Relaxed surfaces of HfZn2Al (P4/mmm)

Miller indices refer to the conventional cell with roughly a = 4.0 Å, c = 4.0 Å. A slab's termination, or an adsorbate's site, needn't be the most stable one. Unless it was free, the lattice is the bulk crystal's, which may come from another functional.

A (001) slab (4 Al, 4 Hf and 8 Zn atoms), relaxed in PBEsol with the first 8 atoms held:
16
Lattice="3.9797 0 0 0 3.9797 0 0 0 29.027" pbc="T T F"
Hf 0 0 11.508
Al 1.99 1.99 11.508
Zn 1.99 0 13.512
Zn 0 1.99 13.512
Hf 0 0 15.515
Al 1.99 1.99 15.515
Zn 1.99 0 17.519
Zn 0 1.99 17.519
Hf 0 0 7.514
Al 1.99 1.99 7.528
Zn 1.99 0 9.486
Zn 0 1.99 9.486
Hf 0 0 19.543
Al 1.99 1.99 19.463
Zn 1.99 0 21.396
Zn 0 1.99 21.396

A (111) slab (7 Al, 7 Hf and 14 Zn atoms), relaxed in PBEsol:
28
Lattice="5.6281 0 0 2.8141 4.897 0 0 0 28.8182" pbc="T T F"
Al 2.814 3.349 7.347
Zn 1.362 0.776 7.484
Zn 4.266 0.776 7.484
Hf 5.628 3.258 7.6
Hf 2.814 1.659 9.734
Al 5.628 1.652 9.847
Zn 4.198 4.105 9.819
Zn 7.059 4.105 9.819
Al 2.814 0.055 12.094
Hf 5.628 0.054 12.128
Zn 4.211 2.495 12.1
Zn 7.045 2.495 12.1
Zn 1.407 0.877 14.409
Zn 4.221 0.877 14.409
Al 2.814 3.326 14.409
Hf 5.628 3.326 14.409
Hf 2.814 1.7 16.69
Al 5.628 1.699 16.724
Zn 4.211 4.157 16.718
Zn 7.045 4.157 16.718
Al 2.814 0.103 18.972
Zn 4.198 2.546 18.999
Zn 7.059 2.546 18.999
Hf 5.628 0.095 19.084
Hf 5.628 3.394 21.219
Zn 1.452 0.978 21.334
Zn 4.176 0.978 21.334
Al 2.814 3.303 21.471

A (100) slab (4 Al, 4 Hf and 8 Zn atoms), relaxed in PBEsol with the first 8 atoms held:
16
Lattice="3.9797 0 0 0 4.0077 0 0 0 28.9289" pbc="T T F"
Hf 0 0 11.48
Zn 1.99 2.004 11.48
Al 1.99 0 13.47
Zn 0 2.004 13.47
Hf 0 0 15.459
Zn 1.99 2.004 15.459
Al 1.99 0 17.449
Zn 0 2.004 17.449
Hf 0 0 7.486
Zn 1.99 2.004 7.589
Al 1.99 0 9.473
Zn 0 2.004 9.463
Hf 0 0 19.436
Zn 1.99 2.004 19.44
Zn 0 2.004 21.348
Al 1.99 0 21.397

A (110) slab (12 Al, 12 Hf and 24 Zn atoms), relaxed in PBEsol:
48
Lattice="5.6281 0 0 0 8.0155 0 0 0 31.8844" pbc="T T F"
Zn 1.43 6.012 7.732
Zn 4.198 6.012 7.732
Al 2.814 0.031 8.792
Al 2.814 3.976 8.792
Hf 0 0.004 8.947
Hf 0 4.004 8.947
Zn 1.444 2.004 10.191
Zn 4.184 2.004 10.191
Zn 1.4 6.012 10.383
Zn 4.228 6.012 10.383
Al 0 0.032 11.734
Hf 2.814 0.016 11.716
Al 0 3.975 11.734
Hf 2.814 3.992 11.716
Zn 1.412 2.004 13.125
Zn 4.216 2.004 13.125
Zn 1.399 6.012 13.128
Zn 4.229 6.012 13.128
Hf 0 0.004 14.542
Hf 0 4.003 14.542
Al 2.814 4.016 14.532
Al 2.814 8.007 14.532
Zn 1.41 2.004 15.943
Zn 4.218 2.004 15.943
Zn 1.404 6.012 15.942
Zn 4.225 6.012 15.942
Hf 2.814 4.012 17.342
Hf 2.814 8.011 17.342
Al 0 0.008 17.352
Al 0 4 17.352
Zn 1.415 2.004 18.756
Zn 4.214 2.004 18.756
Zn 1.402 6.012 18.759
Zn 4.226 6.012 18.759
Hf 0 4.023 20.169
Al 2.814 4.04 20.151
Hf 0 8 20.169
Al 2.814 7.983 20.151
Zn 1.414 2.004 21.501
Zn 4.214 2.004 21.501
Zn 1.37 6.012 21.694
Zn 4.258 6.012 21.694
Hf 2.814 4.011 22.938
Hf 2.814 8.012 22.938
Al 0 4.039 23.093
Al 0 7.984 23.093
Zn 1.384 2.004 24.153
Zn 4.244 2.004 24.153

A (101) slab (12 Al, 12 Hf and 24 Zn atoms), relaxed in PBEsol:
48
Lattice="5.648 0 0 0 7.9594 0 0 0 31.9436" pbc="T T F"
Zn 1.405 5.97 7.712
Al 4.345 5.97 7.692
Zn 0.024 4.015 8.869
Zn 0.024 7.924 8.869
Hf 2.859 0.02 8.96
Hf 2.859 3.96 8.96
Al 1.408 1.99 10.238
Zn 4.335 1.99 10.163
Al 1.485 5.97 10.401
Zn 4.246 5.97 10.382
Hf 0.041 0.012 11.732
Zn 2.862 0.02 11.743
Hf 0.041 3.968 11.732
Zn 2.862 3.959 11.743
Zn 1.459 1.99 13.135
Al 4.28 1.99 13.127
Zn 1.459 5.97 13.168
Al 4.287 5.97 13.156
Hf 2.885 0.005 14.559
Zn 0.059 3.985 14.561
Hf 2.885 3.974 14.559
Zn 0.059 7.954 14.561
Al 1.477 1.99 15.969
Zn 4.304 1.99 15.97
Al 1.485 5.97 15.974
Zn 4.307 5.97 15.973
Zn 2.904 0.006 17.382
Hf 0.078 3.985 17.385
Zn 2.904 3.974 17.382
Hf 0.078 7.954 17.385
Zn 1.504 1.99 18.776
Al 4.323 1.99 18.788
Zn 1.504 5.97 18.808
Al 4.33 5.97 18.817
Zn 0.101 4 20.201
Hf 2.921 3.992 20.211
Zn 0.101 7.939 20.201
Hf 2.921 7.947 20.211
Al 1.478 1.99 21.543
Zn 4.365 1.99 21.562
Al 1.555 5.97 21.706
Zn 4.276 5.97 21.78
Hf 0.104 3.999 22.984
Hf 0.104 7.94 22.984
Zn 2.939 0.035 23.075
Zn 2.939 3.945 23.075
Zn 1.558 1.99 24.232
Al 4.265 1.99 24.252

A (112) slab (14 Al, 14 Hf and 28 Zn atoms), relaxed in PBEsol:
56
Lattice="5.6281 0 0 0 13.8185 0 0 0 26.4261" pbc="T T F"
Zn 1.329 0.047 7.625
Zn 4.299 0.047 7.625
Al 2.814 2.462 8.282
Hf 0 2.302 8.412
Hf 0 9.175 8.419
Al 2.814 9.449 8.409
Zn 1.376 11.566 8.991
Zn 4.252 11.566 8.991
Zn 1.465 4.625 9.08
Zn 4.163 4.625 9.08
Al 0 6.838 9.823
Hf 2.814 7.021 9.884
Hf 2.814 0.045 9.973
Al 0 0.057 10.06
Zn 1.43 2.34 10.786
Zn 4.198 2.34 10.786
Zn 1.39 9.236 10.791
Zn 4.238 9.236 10.791
Al 2.814 4.678 11.546
Al 2.814 11.531 11.544
Hf 0 4.613 11.55
Hf 0 11.558 11.582
Zn 1.418 0.024 12.431
Zn 4.21 0.024 12.431
Zn 1.4 6.948 12.355
Zn 4.228 6.948 12.355
Al 0 2.357 13.213
Hf 2.814 2.357 13.213
Al 0 9.266 13.213
Hf 2.814 9.266 13.213
Zn 1.418 4.69 13.996
Zn 4.21 4.69 13.996
Zn 1.4 11.584 14.071
Zn 4.228 11.584 14.071
Hf 0 6.975 14.845
Al 2.814 0.036 14.881
Hf 0 0.101 14.876
Al 2.814 7.002 14.882
Zn 1.43 2.375 15.64
Zn 4.198 2.375 15.64
Zn 1.39 9.296 15.635
Zn 4.238 9.296 15.635
Al 0 4.657 16.366
Hf 2.814 4.669 16.453
Hf 2.814 11.512 16.542
Al 0 11.695 16.603
Zn 1.465 0.089 17.346
Zn 4.163 0.089 17.346
Zn 1.376 6.967 17.435
Zn 4.252 6.967 17.435
Hf 0 2.413 18.014
Al 2.814 9.083 18.017
Hf 0 9.358 18.007
Al 2.814 2.253 18.144
Zn 1.329 4.667 18.801
Zn 4.299 4.667 18.801

A (113) slab (9 Al, 9 Hf and 18 Zn atoms), relaxed in PBEsol:
36
Lattice="5.6281 0 0 2.8141 9.3452 0 0 0 24.6546" pbc="T T F"
Zn 1.497 2.113 7.63
Zn 4.131 2.113 7.63
Hf 5.628 6.717 7.579
Al 2.814 6.977 7.61
Zn 4.259 8.965 8.553
Zn 6.997 8.965 8.553
Al 5.628 4.211 8.653
Hf 2.814 4.335 8.669
Hf 5.628 1.7 9.935
Zn 4.234 6.386 9.931
Zn 7.022 6.386 9.931
Al 2.814 1.768 10.009
Zn 1.395 3.86 11.108
Zn 4.233 3.86 11.108
Al 2.814 8.503 11.079
Hf 5.628 8.534 11.1
Zn 1.407 1.307 12.327
Zn 4.221 1.307 12.327
Hf 2.814 5.98 12.327
Al 5.628 5.98 12.327
Zn 4.233 8.099 13.546
Zn 7.023 8.099 13.546
Hf 5.628 3.425 13.554
Al 2.814 3.456 13.576
Al 5.628 0.846 14.646
Hf 2.814 0.914 14.72
Zn 4.234 5.573 14.723
Zn 7.022 5.573 14.723
Hf 2.814 7.624 15.985
Al 5.628 7.748 16.001
Zn 1.369 2.994 16.101
Zn 4.259 2.994 16.101
Zn 1.317 0.501 17.025
Zn 4.311 0.501 17.025
Al 2.814 4.982 17.045
Hf 5.628 5.242 17.075

A (221) slab (16 Al, 16 Hf and 32 Zn atoms), relaxed in PBEsol:
64
Lattice="5.6281 0 0 0 16.9902 0 0 0 25.6207" pbc="T T F"
Zn 1.41 1.302 7.69
Zn 4.218 1.302 7.69
Al 0 16.062 7.965
Al 2.814 7.466 8.119
Hf 0 7.695 8.232
Hf 2.814 16.004 8.253
Zn 1.449 13.552 8.794
Zn 4.179 13.552 8.794
Zn 1.337 5.265 8.855
Zn 4.291 5.265 8.855
Al 0 2.972 9.206
Al 2.814 11.291 9.308
Hf 2.814 2.869 9.507
Hf 0 11.243 9.603
Zn 1.446 8.975 10.136
Zn 4.182 8.975 10.136
Zn 1.413 0.467 10.199
Zn 4.215 0.467 10.199
Hf 0 15.077 10.672
Hf 2.814 6.62 10.895
Al 0 6.69 10.867
Al 2.814 15.078 10.854
Zn 1.379 4.291 11.474
Zn 4.249 4.291 11.474
Zn 1.417 12.755 11.485
Zn 4.211 12.755 11.485
Hf 0 1.926 12.108
Al 2.814 1.959 12.13
Hf 2.814 10.422 12.103
Al 0 10.381 12.238
Zn 1.402 8.078 12.85
Zn 4.227 8.078 12.85
Zn 1.402 16.528 12.771
Zn 4.227 16.528 12.771
Al 0 14.225 13.382
Hf 0 5.69 13.513
Al 2.814 5.656 13.491
Hf 2.814 14.184 13.517
Zn 1.379 3.325 14.147
Zn 4.249 3.325 14.147
Zn 1.417 11.851 14.135
Zn 4.211 11.851 14.135
Hf 2.814 0.996 14.726
Al 0 0.926 14.754
Al 2.814 9.528 14.767
Hf 0 9.528 14.949
Zn 1.413 7.148 15.421
Zn 4.215 7.148 15.421
Zn 1.446 15.631 15.485
Zn 4.182 15.631 15.485
Hf 0 13.363 16.018
Hf 2.814 4.747 16.114
Al 2.814 13.315 16.312
Al 0 4.644 16.414
Zn 1.337 2.351 16.765
Zn 4.291 2.351 16.765
Zn 1.449 11.054 16.827
Zn 4.179 11.054 16.827
Hf 2.814 8.601 17.368
Hf 0 16.911 17.389
Al 2.814 0.15 17.501
Al 0 8.544 17.655
Zn 1.41 6.314 17.931
Zn 4.218 6.314 17.931

A (212) slab (16 Al, 16 Hf and 32 Zn atoms), relaxed in PBEsol:
64
Lattice="5.648 0 0 0.0397 16.891 0 0 0 25.6455" pbc="T T F"
Hf 2.869 0.808 7.571
Zn 0.058 1.039 7.556
Al 1.56 3.281 8.111
Zn 4.189 3.25 8.216
Zn 1.467 11.883 8.284
Al 4.331 11.898 8.277
Zn 2.863 5.542 8.799
Zn 0.048 14.098 8.753
Hf 2.88 14.232 8.814
Hf 0.05 5.523 9.005
Zn 1.392 7.995 9.442
Al 4.343 7.998 9.376
Al 1.432 16.469 9.492
Zn 4.344 16.46 9.48
Zn 0.069 10.277 9.786
Hf 0.04 1.939 10.225
Zn 2.857 1.878 10.227
Hf 2.889 10.342 10.166
Al 1.523 12.732 10.812
Zn 4.266 12.74 10.809
Zn 1.493 4.178 10.919
Al 4.267 4.205 10.955
Hf 2.847 6.589 11.404
Hf 0.08 15.042 11.474
Zn 2.9 15.047 11.496
Zn 0.026 6.567 11.569
Al 1.46 8.918 12.126
Zn 4.341 8.884 12.089
Zn 1.473 0.474 12.162
Al 4.298 0.478 12.185
Hf 0.059 11.296 12.697
Zn 2.894 11.29 12.753
Zn 0.069 2.821 12.892
Hf 2.904 2.815 12.949
Al 1.503 5.193 13.519
Zn 1.489 13.637 13.484
Al 4.313 13.633 13.46
Zn 4.269 5.227 13.557
Zn 2.937 7.544 14.076
Zn 0.103 15.955 14.15
Hf 0.116 7.522 14.242
Hf 2.922 15.96 14.171
Zn 1.47 9.932 14.727
Al 4.344 9.905 14.69
Al 1.439 1.378 14.834
Zn 4.344 1.371 14.836
Zn 0.106 12.233 15.418
Hf 2.923 12.172 15.42
Hf 0.074 3.768 15.479
Zn 2.894 3.834 15.859
Zn 1.571 6.116 16.204
Al 1.57 14.533 16.153
Zn 4.306 14.542 16.166
Al 4.267 6.113 16.269
Hf 2.913 8.588 16.641
Zn 0.1 8.568 16.847
Hf 0.123 16.77 16.831
Zn 2.915 0.013 16.893
Zn 1.495 2.228 17.362
Al 4.28 2.212 17.369
Zn 4.422 10.861 17.43
Al 1.402 10.83 17.534
Zn 2.905 13.072 18.089
Hf 0.094 13.303 18.075

A (211) slab (14 Al, 14 Hf and 28 Zn atoms), relaxed in PBEsol:
56
Lattice="5.648 0 0 -0.0793 13.8183 0 0 0 26.3862" pbc="T T F"
Hf 2.668 11.324 7.637
Zn 5.492 11.655 7.567
Al 4.101 13.759 8.182
Zn 1.298 13.735 8.3
Al 4.367 6.875 8.46
Zn 1.341 6.976 8.463
Zn 2.798 2.353 9.114
Zn 2.837 9.115 9.125
Hf 0.006 9.332 9.071
Hf 5.621 2.219 9.161
Al 1.422 4.577 9.714
Zn 4.247 4.574 9.783
Al 1.371 11.516 10.038
Zn 4.151 11.519 9.987
Hf 2.832 0.02 10.74
Hf 2.808 6.864 10.769
Zn -0.014 6.968 10.844
Zn 5.561 13.775 10.768
Zn 1.39 2.287 11.563
Al 4.236 2.296 11.553
Zn 1.389 9.193 11.587
Al 4.201 9.196 11.566
Hf -0.005 4.595 12.333
Zn 2.814 4.565 12.315
Hf -0.046 11.48 12.424
Zn 2.785 11.496 12.4
Al 1.402 6.885 13.193
Zn 4.226 6.885 13.193
Al 1.362 13.794 13.193
Zn 4.186 13.794 13.193
Zn 0.019 2.274 13.987
Hf 2.85 2.29 13.962
Zn -0.01 9.205 14.072
Hf 2.809 9.175 14.053
Zn 1.415 4.577 14.799
Al 4.251 4.574 14.821
Zn 1.414 11.483 14.823
Al 4.216 11.474 14.833
Zn 2.818 6.802 15.542
Hf -0.004 6.906 15.617
Hf -0.027 13.75 15.646
Zn 2.812 13.813 15.618
Al 1.433 2.254 16.349
Zn 4.301 2.251 16.399
Zn 4.205 9.196 16.603
Al 1.383 9.193 16.673
Hf 2.831 11.551 17.225
Hf 2.798 4.438 17.315
Zn 5.615 4.655 17.262
Zn 0.007 11.417 17.272
Zn 1.463 6.794 17.923
Al 4.085 6.895 17.927
Zn 1.506 0.035 18.086
Al 4.351 0.011 18.205
Hf 0.136 2.446 18.75
Zn 2.96 2.115 18.819

A (001) slab (16 Al, 16 Hf and 32 Zn atoms), relaxed in PBEsol:
64
Lattice="3.9797 0 0 0 15.9188 0 0 0 31.0309" pbc="T T F"
Zn 0 13.978 7.648
Zn 1.99 15.77 7.631
Zn 0 9.996 7.698
Zn 1.99 12.071 7.679
Hf 0 0.05 9.516
Al 1.99 2.042 9.458
Hf 0 3.974 9.516
Al 1.99 5.909 9.542
Hf 0 7.874 9.467
Al 1.99 9.869 9.501
Hf 0 11.972 9.536
Al 1.99 13.964 9.689
Zn 1.99 0.062 11.535
Zn 0 2.018 11.507
Zn 1.99 3.978 11.513
Zn 0 5.94 11.509
Zn 1.99 7.912 11.478
Zn 0 9.909 11.476
Zn 1.99 11.918 11.519
Zn 0 13.969 11.558
Hf 0 0.022 13.527
Al 1.99 2 13.542
Hf 0 3.979 13.532
Al 1.99 5.96 13.52
Hf 0 7.946 13.491
Al 1.99 9.935 13.499
Hf 0 11.929 13.486
Al 1.99 13.938 13.522
Zn 0 1.988 15.536
Zn 1.99 3.984 15.538
Zn 0 5.972 15.515
Zn 1.99 7.953 15.502
Zn 0 9.947 15.495
Zn 1.99 11.943 15.493
Zn 0 13.931 15.516
Zn 1.99 15.912 15.529
Al 1.99 1.975 17.532
Hf 0 3.97 17.545
Al 1.99 5.978 17.509
Hf 0 7.982 17.504
Al 1.99 9.96 17.489
Hf 0 11.938 17.499
Al 1.99 13.919 17.511
Hf 0 15.905 17.54
Zn 1.99 3.958 19.512
Zn 0 6.01 19.473
Zn 1.99 8.021 19.496
Zn 0 9.977 19.524
Zn 1.99 11.938 19.518
Zn 0 13.9 19.522
Zn 0 1.95 19.555
Zn 1.99 15.872 19.553
Al 1.99 6.005 21.342
Al 1.99 1.91 21.53
Hf 0 4.013 21.495
Hf 0 8.009 21.515
Hf 0 11.934 21.515
Al 1.99 13.869 21.489
Al 1.99 10.002 21.573
Hf 0 15.833 21.564
Zn 0 2.037 23.333
Zn 1.99 4.111 23.352
Zn 0 6.018 23.383
Zn 1.99 7.811 23.4
